Relaxed structures from a DFT study of these cases:
- a Si dangling bond (backed by three Si) with added F near the interface of HfO2 on Si(001)
- a Si dangling bond (backed by three Si) near the interface of HfO2 on Si(001)

They can include metastable forms and reference structures, such as a clean host or a free molecule. Learned potentials proposed many of the starting structures, and made any amorphous part.

A periodic cell (FH3Hf39O90Si104), relaxed in r2SCAN:
237
Lattice="10.8885 0 0 0 10.8885 0 -0.3885 -0.5417 31.6355" pbc="T T T"
O 1.338 9.355 0.165
O 1.188 4.154 0.276
Si 7.647 8.406 0.387
Si 0.168 10.486 0.396
Si 5.373 10.735 0.428
Si 2.406 3.084 0.54
Si 10.87 5.203 0.639
Si 2.403 8.226 0.69
Si 7.394 3.194 0.848
Si 5.814 5.004 0.753
Si 1.24 1.322 1.675
Si 9.335 9.489 1.699
Si 6.524 1.326 1.904
Si 9.312 4.028 1.918
Si 3.963 4.118 1.939
Si 6.693 6.826 1.899
Si 3.937 9.517 1.875
Si 1.141 6.756 1.966
Si 8.025 -0.023 3.135
Si 10.733 2.608 3.146
Si 2.554 0.024 3.174
Si 5.283 8.144 3.236
Si 10.632 8.159 3.203
Si 5.203 2.677 3.308
Si 2.578 5.452 3.28
Si 8.044 5.476 3.285
Si 9.364 1.313 4.55
Si 1.191 4.02 4.538
Si 1.162 9.529 4.522
Si 6.67 9.518 4.545
Si 3.868 1.318 4.641
Si 6.629 4.076 4.583
Si 3.913 6.815 4.625
Si 9.384 6.804 4.651
Si 5.294 -0.035 5.928
Si 10.706 -0.031 5.93
Si 8.008 2.696 5.911
Si 10.758 5.403 5.932
Si 2.522 8.177 5.925
Si 2.524 2.701 5.964
Si 5.27 5.428 5.959
Si 7.992 8.166 5.952
Si 1.165 1.335 7.299
Si 6.645 1.338 7.294
Si 3.905 4.061 7.319
Si 9.371 4.057 7.274
Si 1.206 6.779 7.309
Si 6.637 6.8 7.299
Si 3.914 9.506 7.281
Si 9.358 9.507 7.318
Si 2.556 -0.018 8.627
Si 8.017 5.432 8.621
Si 7.995 -0.022 8.678
Si 5.281 2.693 8.664
Si 10.714 2.706 8.654
Si 2.56 5.426 8.691
Si 5.259 8.141 8.65
Si 10.716 8.134 8.667
Si 3.891 1.328 10.014
Si 9.366 1.355 10.02
Si 1.183 4.05 10.039
Si 6.664 4.087 9.983
Si 3.939 6.781 10.044
Si 9.358 6.76 10.028
Si 1.218 9.505 9.994
Si 6.606 9.496 10.025
Si -0.125 -0.003 11.342
Si 5.232 -0.031 11.384
Si 2.548 2.682 11.4
Si 8.022 2.754 11.351
Si 5.311 5.402 11.383
Si 10.726 5.414 11.409
Si 7.949 8.093 11.365
Si 2.568 8.155 11.371
Si 6.587 1.431 12.631
Si 9.36 9.498 12.591
Si 3.943 4.037 12.731
Si 1.247 6.774 12.73
Si 1.199 1.328 12.798
Si 9.37 4.063 12.799
Si 6.629 6.733 12.813
Si 3.889 9.489 12.794
Si 7.994 0.05 13.813
Si 10.695 8.151 13.962
Si 5.278 2.699 14.138
Si 2.653 5.419 14.101
Si 5.225 8.088 14.147
Si 2.55 -0.026 14.196
Si -0.12 2.731 14.174
Si 8.003 5.373 14.211
Si 6.691 9.596 15.155
Si 9.247 1.324 15.306
Si 9.478 6.767 15.417
Si 1.128 9.421 15.432
Si 1.32 4.094 15.521
Si 3.971 1.305 15.569
Si 6.603 4.024 15.612
Si 3.93 6.728 15.646
Si 8.121 8.343 16.435
Si 10.336 10.604 16.558
Si 0.348 5.868 16.724
Si 1.991 7.623 16.666
Si 5.562 -0.015 16.753
Si 7.69 2.294 16.796
Si 2.921 2.963 16.894
Si 5.151 5.205 17.108
O 9.189 9.487 17.198
O 6.644 1.107 17.333
O 6.985 7.649 17.327
O 4.037 4.021 17.571
O 10.599 0.428 18.019
H 8.391 2.838 17.985
O 5.011 9.887 17.961
H 2.17 8.057 18.069
O -0.003 5.416 18.234
O 2.362 2.319 18.288
O 5.743 5.756 18.535
Hf 5.982 7.998 19.035
Hf 9.24 10.228 19.304
O 7.726 8.982 19.402
Hf 1.006 1.396 19.463
O 1.681 10.291 19.537
O 3.915 7.882 19.575
Hf 3.684 9.994 19.701
O 10.586 2.839 19.785
O 8.585 6.148 19.84
O 8.097 0.896 19.876
O 4.343 1.054 19.929
O 5.986 3.011 20.021
Hf 10.123 4.857 19.975
Hf 3.956 3.162 20.21
O 10.125 8.74 20.3
Hf 6.839 4.951 20.439
O 2.495 4.552 20.486
O 5.497 9.716 20.616
O 8.514 3.774 20.658
O 6.526 7.125 20.743
O 10.498 0.375 20.779
Hf 6.26 0.88 20.769
O 2.101 1.966 21.069
O 4.828 5.054 21.054
Hf 3.349 6.611 21.136
Hf 8.393 7.847 21.164
Hf 9.22 2.005 21.381
O 0.363 5.28 21.544
Hf 0.87 9.578 21.474
O 1.535 7.645 21.576
O 2.962 10.067 21.631
O 7.628 9.906 21.88
O 7.316 1.938 22.175
O 4.073 2.87 22.244
Hf 1.674 3.81 22.285
O 4.43 7.667 22.327
O 9.155 6.353 22.409
O 6.915 4.947 22.489
O 5.256 0.458 22.641
O -0.212 2.829 22.556
Hf 3.21 0.864 22.745
O 10.201 8.741 22.848
Hf 5.707 9.111 22.755
O 3.054 5.429 22.935
Hf 0.178 6.77 22.999
Hf 5.038 4.524 23.227
O 7.431 7.969 23.238
O 1.091 -0.243 23.258
O 9.245 0.767 23.371
O 2.053 2.26 23.68
Hf 8.635 9.762 23.706
Hf 7.851 6.016 24.009
Hf 0.222 1.481 24.085
Hf 6.793 1.492 24.085
O 0.882 5.044 24.057
O 1.658 7.729 24.345
O 6.039 3.266 24.411
O 6.692 10.358 24.44
O 3.316 -0.255 24.492
O 5.739 6.002 24.506
O 9.953 6.664 24.833
O 4.981 8.592 24.755
Hf 2.64 5.99 24.951
O 3.688 4.235 25.096
O 8.57 4.431 25.195
Hf 1.674 9.578 25.264
O 0.268 2.865 25.536
O 5.133 1.346 25.565
O 8.038 1.525 25.725
O 8.891 9.617 25.694
O 0.739 0.402 25.793
Hf 10.535 4.808 25.762
O 7.667 7.044 25.839
Hf 4.802 10.283 25.895
Hf 5.69 7.257 26.098
Hf 4.393 2.987 26.423
O 1.429 5.66 26.545
O 3.679 6.827 26.497
Hf 9.427 7.774 26.566
O 0.369 8.707 26.735
Hf 7.805 3.3 26.81
O 3.071 9.483 26.782
O 5.946 4.205 26.891
O 6.251 9.197 27.041
Hf 8.031 -0.129 27.282
O 2.51 2.703 27.341
O 9.781 3.382 27.344
Hf 0.489 1.832 27.356
O 9.908 5.993 27.502
O 4.512 0.332 27.926
O 9.834 0.497 27.86
O 7.088 1.699 27.943
Hf 2.34 6.674 28.121
O 6.132 6.738 28.119
O 8.914 8.898 28.209
O 1.448 0.228 28.549
O 4.736 2.959 28.74
O 7.841 4.329 28.721
O 3.685 5.308 28.714
Hf -0.051 9.723 28.687
Hf 3.15 9.951 28.793
Hf 5.872 4.888 28.878
Hf 10.087 4.624 29.009
O 1.665 8.47 29.001
O 0.534 2.98 29.09
O 6.968 -0.43 29.165
Hf 2.511 3.63 29.154
O 1.203 5.373 29.177
Hf 6.394 8.494 29.165
Hf 5.687 1.189 29.272
O 4.417 8.481 29.262
O 7.497 7.375 30.5
O 10.22 10.243 30.515
O 4.465 0.01 30.655
O 2.784 2.45 30.746
F 7.018 2.192 30.828
O 5.414 4.806 30.809
O 9.771 5.125 30.907
H 2.668 7.002 31.173
O 6.116 9.058 31.598

A periodic cell (FH3Hf39O90Si104), relaxed in HSE06:
237
Lattice="10.8885 0 0 0 10.8885 0 -0.3885 -0.5417 31.6355" pbc="T T T"
O 6.497 9.609 0.001
O 1.329 9.357 0.193
O 1.17 4.144 0.31
Si 7.635 8.417 0.407
Si 0.162 10.489 0.405
Si 5.367 10.743 0.45
Si 2.394 3.085 0.56
Si 10.859 5.201 0.652
Si 2.391 8.231 0.719
Si 5.807 5.004 0.766
Si 7.38 3.194 0.881
Si 1.228 1.323 1.691
Si 9.327 9.496 1.712
Si 6.51 1.327 1.935
Si 9.301 4.034 1.936
Si 6.681 6.83 1.911
Si 3.926 9.525 1.894
Si 3.953 4.121 1.952
Si 1.126 6.755 1.982
Si 2.541 0.028 3.19
Si 8.017 -0.021 3.151
Si 10.721 2.611 3.157
Si 5.27 8.146 3.247
Si 10.617 8.161 3.214
Si 5.188 2.681 3.324
Si 2.566 5.454 3.291
Si 8.03 5.481 3.295
Si 1.18 4.02 4.545
Si 1.148 9.53 4.529
Si 9.352 1.316 4.56
Si 6.616 4.08 4.59
Si 3.9 6.818 4.633
Si 6.66 9.519 4.553
Si 3.853 1.322 4.654
Si 9.37 6.808 4.66
Si 5.282 -0.034 5.932
Si 10.693 -0.031 5.935
Si 7.994 2.699 5.914
Si 10.745 5.404 5.934
Si 2.507 8.178 5.929
Si 2.509 2.703 5.972
Si 5.256 5.429 5.963
Si 7.978 8.167 5.959
Si 1.151 1.335 7.302
Si 6.631 1.339 7.294
Si 3.891 4.062 7.32
Si 9.357 4.058 7.273
Si 1.192 6.779 7.309
Si 6.622 6.8 7.301
Si 3.9 9.507 7.28
Si 9.343 9.508 7.32
Si 2.542 -0.019 8.623
Si 8.003 5.431 8.617
Si 5.243 8.141 8.647
Si 7.98 -0.021 8.675
Si 5.266 2.693 8.66
Si 10.698 2.706 8.651
Si 2.546 5.426 8.688
Si 10.701 8.133 8.664
Si 3.878 1.325 10.006
Si 9.351 1.354 10.014
Si 1.168 4.048 10.031
Si 6.649 4.085 9.975
Si 3.924 6.781 10.037
Si 9.344 6.758 10.021
Si 1.204 9.504 9.986
Si 6.591 9.496 10.018
Si 10.748 -0.006 11.332
Si 8.008 2.753 11.341
Si 5.217 -0.033 11.375
Si 2.531 2.678 11.386
Si 5.295 5.4 11.371
Si 10.711 5.412 11.399
Si 7.933 8.091 11.352
Si 2.552 8.154 11.361
Si 6.573 1.429 12.616
Si 9.343 9.494 12.575
Si 3.926 4.032 12.711
Si 1.232 6.771 12.715
Si 1.184 1.324 12.783
Si 9.356 4.06 12.786
Si 6.615 6.731 12.796
Si 3.873 9.487 12.78
Si 7.978 0.044 13.794
Si 10.678 8.147 13.942
Si 5.261 2.696 14.115
Si 2.636 5.412 14.077
Si 5.21 8.084 14.128
Si 2.533 -0.031 14.179
Si -0.135 2.726 14.155
Si 7.988 5.372 14.191
Si 6.674 9.592 15.137
Si 9.235 1.316 15.284
Si 9.462 6.767 15.397
Si 1.11 9.414 15.409
Si 3.956 1.303 15.542
Si 1.305 4.091 15.497
Si 6.584 4.024 15.584
Si 3.914 6.716 15.615
Si 8.107 8.346 16.418
Si 10.321 10.597 16.544
Si 1.976 7.61 16.631
Si 5.543 -0.014 16.731
Si 0.329 5.861 16.699
Si 7.671 2.291 16.756
Si 2.906 2.96 16.867
Si 5.135 5.201 17.085
O 9.173 9.486 17.183
O 6.626 1.111 17.293
O 6.974 7.664 17.316
O 4.022 4.017 17.532
H 8.369 2.832 17.947
O 4.994 9.903 17.949
O 10.592 0.413 18.006
H 2.174 8.04 18.032
O 2.34 2.307 18.249
O -0.029 5.41 18.205
O 5.725 5.754 18.508
Hf 5.977 7.996 19.027
Hf 9.234 10.223 19.296
Hf 1.004 1.393 19.446
O 7.726 8.969 19.403
O 1.681 10.295 19.531
O 3.911 7.891 19.569
Hf 3.685 10 19.701
O 10.582 2.832 19.777
O 8.091 0.884 19.879
O 4.34 1.06 19.942
O 8.586 6.138 19.851
O 5.98 3.008 20.041
Hf 10.121 4.849 19.958
Hf 3.954 3.165 20.228
O 10.115 8.744 20.302
Hf 6.837 4.946 20.448
O 2.497 4.56 20.49
O 8.515 3.768 20.647
O 5.496 9.72 20.609
O 6.524 7.111 20.724
O 10.497 0.374 20.761
Hf 6.256 0.88 20.776
O 2.101 1.979 21.051
O 4.826 5.053 21.058
Hf 3.349 6.615 21.136
Hf 8.383 7.84 21.159
Hf 9.22 2 21.371
O 0.351 5.277 21.535
Hf 0.863 9.578 21.468
O 1.529 7.645 21.574
O 2.951 10.072 21.623
O 7.618 9.895 21.885
O 7.323 1.923 22.183
O 4.059 2.876 22.25
Hf 1.665 3.813 22.281
O 4.43 7.672 22.321
O 9.15 6.36 22.416
O -0.215 2.822 22.548
O 6.912 4.943 22.493
O 5.247 0.459 22.641
Hf 3.199 0.862 22.74
O 10.202 8.742 22.848
Hf 5.704 9.113 22.759
O 3.051 5.437 22.933
Hf 0.171 6.77 22.995
Hf 5.03 4.53 23.23
O 7.426 7.965 23.233
O 1.096 -0.24 23.251
O 9.257 0.754 23.369
O 2.044 2.259 23.666
Hf 8.629 9.757 23.703
Hf 7.85 6.014 24.014
Hf 0.219 1.479 24.079
Hf 6.777 1.49 24.091
O 0.88 5.048 24.054
O 1.648 7.729 24.346
O 6.008 3.256 24.412
O 6.689 10.357 24.431
O 3.318 -0.258 24.488
O 5.747 5.997 24.511
O 9.949 6.654 24.834
O 4.986 8.588 24.759
Hf 2.63 5.993 24.948
O 3.686 4.246 25.093
O 8.567 4.426 25.207
Hf 1.674 9.581 25.258
O 0.263 2.859 25.534
O 5.13 1.338 25.581
O 8.021 1.52 25.728
O 8.882 9.608 25.692
O 0.743 0.404 25.784
Hf 10.533 4.803 25.763
O 7.668 7.043 25.84
Hf 4.8 10.275 25.897
Hf 5.693 7.251 26.103
Hf 4.395 2.992 26.413
O 1.427 5.659 26.543
O 3.674 6.825 26.494
Hf 9.432 7.77 26.562
O 0.364 8.716 26.729
Hf 7.813 3.291 26.827
O 3.07 9.488 26.777
O 5.951 4.185 26.904
O 6.244 9.182 27.043
Hf 8.04 -0.137 27.288
O 2.52 2.698 27.342
O 9.791 3.384 27.347
Hf 0.498 1.827 27.352
O 9.915 5.989 27.503
O 4.526 0.311 27.939
O 9.844 0.491 27.856
O 7.11 1.687 27.962
Hf 2.344 6.658 28.118
O 6.126 6.725 28.126
O 8.926 8.898 28.204
O 1.453 0.218 28.547
O 4.742 2.942 28.75
O 7.844 4.321 28.723
O 3.689 5.289 28.708
Hf -0.046 9.72 28.687
Hf 3.151 9.943 28.785
Hf 5.869 4.872 28.889
Hf 10.097 4.62 29.012
O 1.67 8.458 28.987
O 0.542 2.976 29.082
O 6.972 -0.447 29.161
Hf 2.516 3.617 29.16
O 1.214 5.358 29.178
Hf 6.385 8.485 29.165
Hf 5.7 1.174 29.279
O 4.416 8.481 29.272
O 7.48 7.391 30.522
O 10.234 10.237 30.52
O 4.481 0.017 30.675
O 2.766 2.457 30.767
O 5.414 4.794 30.822
F 7.011 2.175 30.867
O 9.78 5.114 30.91
H 2.655 7.01 31.203
